Relaxed crystal structures

SrTeO3 (Ama2), relaxed in r2SCAN:
{"group": "Ama2", "cell": {"a": 5.768, "b": 13.351, "c": 4.317}, "sites": [["Sr", "4b", 0.25, 0.3359, 0], ["Te", "4b", 0.25, 0.0741, 0.0192], ["O", "4b", 0.25, 0.0584, 0.4569], ["O", "8c", 0.0077, 0.1671, -0.0051]]}

SrTeO3 (R3c), relaxed in r2SCAN:
{"group": "R3c", "cell": {"a": 5.937, "c": 17.378}, "sites": [["Sr", "6a", 0, 0, 0], ["Te", "6a", 0, 0, 0.2151], ["O", "18b", 0.3545, -0.039, 0.9306]]}

Sr2(TeO3)Br2 (P1), relaxed in r2SCAN:
{"group": "P1", "cell": {"a": 5.469, "b": 5.762, "c": 6.95, "alpha": 86.33, "beta": 68.65, "gamma": 82.41}, "sites": [["Te", "1a", 0, 0, 0], ["O", "1a", 0.1045, 0.2233, 0.1273], ["O", "1a", 0.1229, 0.7492, 0.1406], ["O", "1a", 0.6355, 0.0763, 0.1351], ["Sr", "1a", 0.4603, 0.4354, 0.9359], ["Sr", "1a", 0.2277, 0.9797, 0.3971], ["Br", "1a", 0.121, 0.4714, 0.6403], ["Br", "1a", 0.617, 0.9554, 0.6555]]}

SrTeO3 (Cc), no spin, relaxed in r2SCAN:
{"group": "Cc", "cell": {"a": 7.483, "b": 11.757, "c": 5.607, "beta": 134.45}, "sites": [["Sr", "4a", 0, 0.6088, 0.25], ["Te", "4a", 0.9984, 0.134, 0.2956], ["O", "4a", 0.3054, 0.0746, 0.4789], ["O", "4a", 0.8184, 0.0165, 0.2714], ["O", "4a", 0.123, 0.1996, 0.6942]]}

SrCa(TeO3)2 (P1), relaxed in r2SCAN:
{"group": "P1", "cell": {"a": 5.29, "b": 5.52, "c": 6.86, "alpha": 115.17, "beta": 70.54, "gamma": 85.9}, "sites": [["Sr", "1a", 0.391, 0.859, 0.218], ["Ca", "1a", 0.6023, 0.1246, 0.7856], ["Te", "1a", 0.8685, 0.4238, 0.2547], ["Te", "1a", 0.14, 0.634, 0.7131], ["O", "1a", 0.243, 0.2411, 0.1327], ["O", "1a", 0.3792, 0.5561, 0.8397], ["O", "1a", 0.802, 0.4538, 0.0136], ["O", "1a", 0.8354, 0.925, 0.9528], ["O", "1a", 0.9183, 0.7847, 0.4008], ["O", "1a", 0.3455, 0.8422, 0.5952]]}

BaSr(TeO3)2 (P1), relaxed in r2SCAN:
{"group": "P1", "cell": {"a": 5.352, "b": 5.699, "c": 7.295, "alpha": 115.3, "beta": 71.8, "gamma": 86.26}, "sites": [["Ba", "1a", 0.391, 0.859, 0.218], ["Sr", "1a", 0.6051, 0.1116, 0.7717], ["Te", "1a", 0.8754, 0.4172, 0.2349], ["Te", "1a", 0.1347, 0.6281, 0.7138], ["O", "1a", 0.2455, 0.2703, 0.134], ["O", "1a", 0.3878, 0.5654, 0.8256], ["O", "1a", 0.8187, 0.4368, 0.0017], ["O", "1a", 0.8498, 0.9077, 0.9436], ["O", "1a", 0.8888, 0.7781, 0.379], ["O", "1a", 0.3129, 0.8311, 0.5942]]}

SrTeO3 (Cc), no spin, relaxed in r2SCAN:
{"group": "Cc", "cell": {"a": 7.155, "b": 7.873, "c": 6.818, "beta": 117.3}, "sites": [["Sr", "4a", 0, 0.8786, 0], ["Te", "4a", 0.4995, 0.8607, 0.9601], ["O", "4a", 0.7368, 0.9685, 0.1695], ["O", "4a", 0.6512, 0.6738, 0.9273], ["O", "4a", 0.3946, 0.7798, 0.1459]]}

SrTeO3 (P1), no spin, relaxed in r2SCAN:
{"group": "P1", "cell": {"a": 5.325, "b": 5.393, "c": 7.04, "alpha": 112.62, "beta": 109.73, "gamma": 90.06}, "sites": [["Sr", "1a", 0.5, 0.5, 0], ["Sr", "1a", 0.262, 0.727, 0.4906], ["Te", "1a", 0.9775, 1.0113, 0.0091], ["Te", "1a", 0.7598, 0.2443, 0.5174], ["O", "1a", 0.1399, 0.7938, 0.8196], ["O", "1a", 0.6621, 0.0522, 0.8092], ["O", "1a", 0.1502, 0.361, 0.0974], ["O", "1a", 0.7871, 0.4132, 0.335], ["O", "1a", 0.5091, 0.9344, 0.3094], ["O", "1a", 0.5217, 0.44, 0.6361]]}

SrPb(TeO3)2 (P1), relaxed in r2SCAN:
{"group": "P1", "cell": {"a": 5.562, "b": 5.405, "c": 7.08, "alpha": 110.75, "beta": 109.34, "gamma": 95.2}, "sites": [["Pb", "1a", 0.5, 0.5, 0], ["Sr", "1a", 0.2464, 0.7396, 0.4658], ["Te", "1a", 0.9523, 0.0243, -0.0327], ["Te", "1a", 0.7288, 0.2648, 0.4887], ["O", "1a", 0.0818, 0.8485, 0.7601], ["O", "1a", 0.6442, 0.0705, 0.7871], ["O", "1a", 0.1483, 0.384, 0.0733], ["O", "1a", 0.7709, 0.4083, 0.2883], ["O", "1a", 0.5078, 0.9225, 0.2863], ["O", "1a", 0.4677, 0.4158, 0.5585]]}

BaSr(TeO3)2 (P1), no spin, relaxed in r2SCAN:
{"group": "P1", "cell": {"a": 5.475, "b": 5.49, "c": 7.373, "alpha": 112.42, "beta": 110.13, "gamma": 92.24}, "sites": [["Ba", "1a", 0.5, 0.5, 0], ["Sr", "1a", 0.2621, 0.7322, 0.4915], ["Te", "1a", 0.9734, 0.0297, -0.0124], ["Te", "1a", 0.7444, 0.2594, 0.5177], ["O", "1a", 0.1756, 0.8916, 0.8285], ["O", "1a", 0.6723, 0.0567, 0.7843], ["O", "1a", 0.1206, 0.3965, 0.1091], ["O", "1a", 0.7801, 0.4278, 0.3467], ["O", "1a", 0.4912, 0.9502, 0.3155], ["O", "1a", 0.5179, 0.4527, 0.6296]]}

SrTeO3 (Pc), no spin, relaxed in r2SCAN:
{"group": "Pc", "cell": {"a": 4.832, "b": 5.979, "c": 6.115, "beta": 86.74}, "sites": [["Sr", "2a", 0.5, 0.217, 0.5], ["Te", "2a", -0.0136, 0.2755, -0.0005], ["O", "2a", 0.1708, 0.0678, 0.8122], ["O", "2a", 0.6922, 0.1175, 0.1303], ["O", "2a", 0.7639, 0.4287, 0.8026]]}

SrTeO3 (P1), relaxed in r2SCAN:
{"group": "P1", "cell": {"a": 5.324, "b": 5.394, "c": 7.041, "alpha": 112.65, "beta": 109.75, "gamma": 90.04}, "sites": [["Sr", "1a", 0.5, 0.5, 0], ["Sr", "1a", 0.2623, 0.7271, 0.491], ["Te", "1a", 0.9777, 0.0115, 0.0096], ["Te", "1a", 0.7604, 0.2444, 0.5177], ["O", "1a", 0.14, 0.7937, 0.8198], ["O", "1a", 0.6623, 0.0526, 0.8098], ["O", "1a", 0.1507, 0.3609, 0.0978], ["O", "1a", 0.7876, 0.4129, 0.3352], ["O", "1a", 0.5099, 0.9343, 0.3098], ["O", "1a", 0.5221, 0.4399, 0.6362]]}

SrTeO3 (P1), relaxed in BEEF-vdW:
{"group": "P1", "cell": {"a": 5.443, "b": 5.52, "c": 7.158, "alpha": 112.81, "beta": 108.62, "gamma": 90.8}, "sites": [["Sr", "1a", 0.5, 0.5, 0], ["Sr", "1a", 0.2652, 0.7271, 0.4917], ["Te", "1a", 0.9732, 0.0239, 0.0045], ["Te", "1a", 0.7464, 0.2476, 0.512], ["O", "1a", 0.1339, 0.8114, 0.8146], ["O", "1a", 0.6589, 0.0563, 0.8101], ["O", "1a", 0.1405, 0.3735, 0.091], ["O", "1a", 0.7767, 0.4163, 0.3325], ["O", "1a", 0.51, 0.9323, 0.3069], ["O", "1a", 0.5012, 0.4306, 0.6269]]}

SrTeO3 (Ama2), relaxed in BEEF-vdW:
{"group": "Ama2", "cell": {"a": 5.907, "b": 13.506, "c": 4.42}, "sites": [["Sr", "4b", 0.25, 0.3365, 0], ["Te", "4b", 0.25, 0.0735, 0.0177], ["O", "4b", 0.25, 0.0508, 0.443], ["O", "8c", 0.0091, 0.1665, -0.003]]}

SrCd(TeO3)2 (P1), relaxed in r2SCAN:
{"group": "P1", "cell": {"a": 5.124, "b": 5.336, "c": 7.011, "alpha": 114.13, "beta": 110.7, "gamma": 92.01}, "sites": [["Sr", "1a", 0.5, 0.5, 0], ["Cd", "1a", 0.261, 0.6946, 0.4784], ["Te", "1a", 0.9516, 0.0004, -0.022], ["Te", "1a", 0.757, 0.2468, 0.5182], ["O", "1a", 0.1593, 0.822, 0.809], ["O", "1a", 0.6436, 0.0561, 0.7616], ["O", "1a", 0.1331, 0.3787, 0.102], ["O", "1a", 0.7886, 0.411, 0.3303], ["O", "1a", 0.4493, 0.9434, 0.3021], ["O", "1a", 0.5533, 0.4891, 0.6568]]}
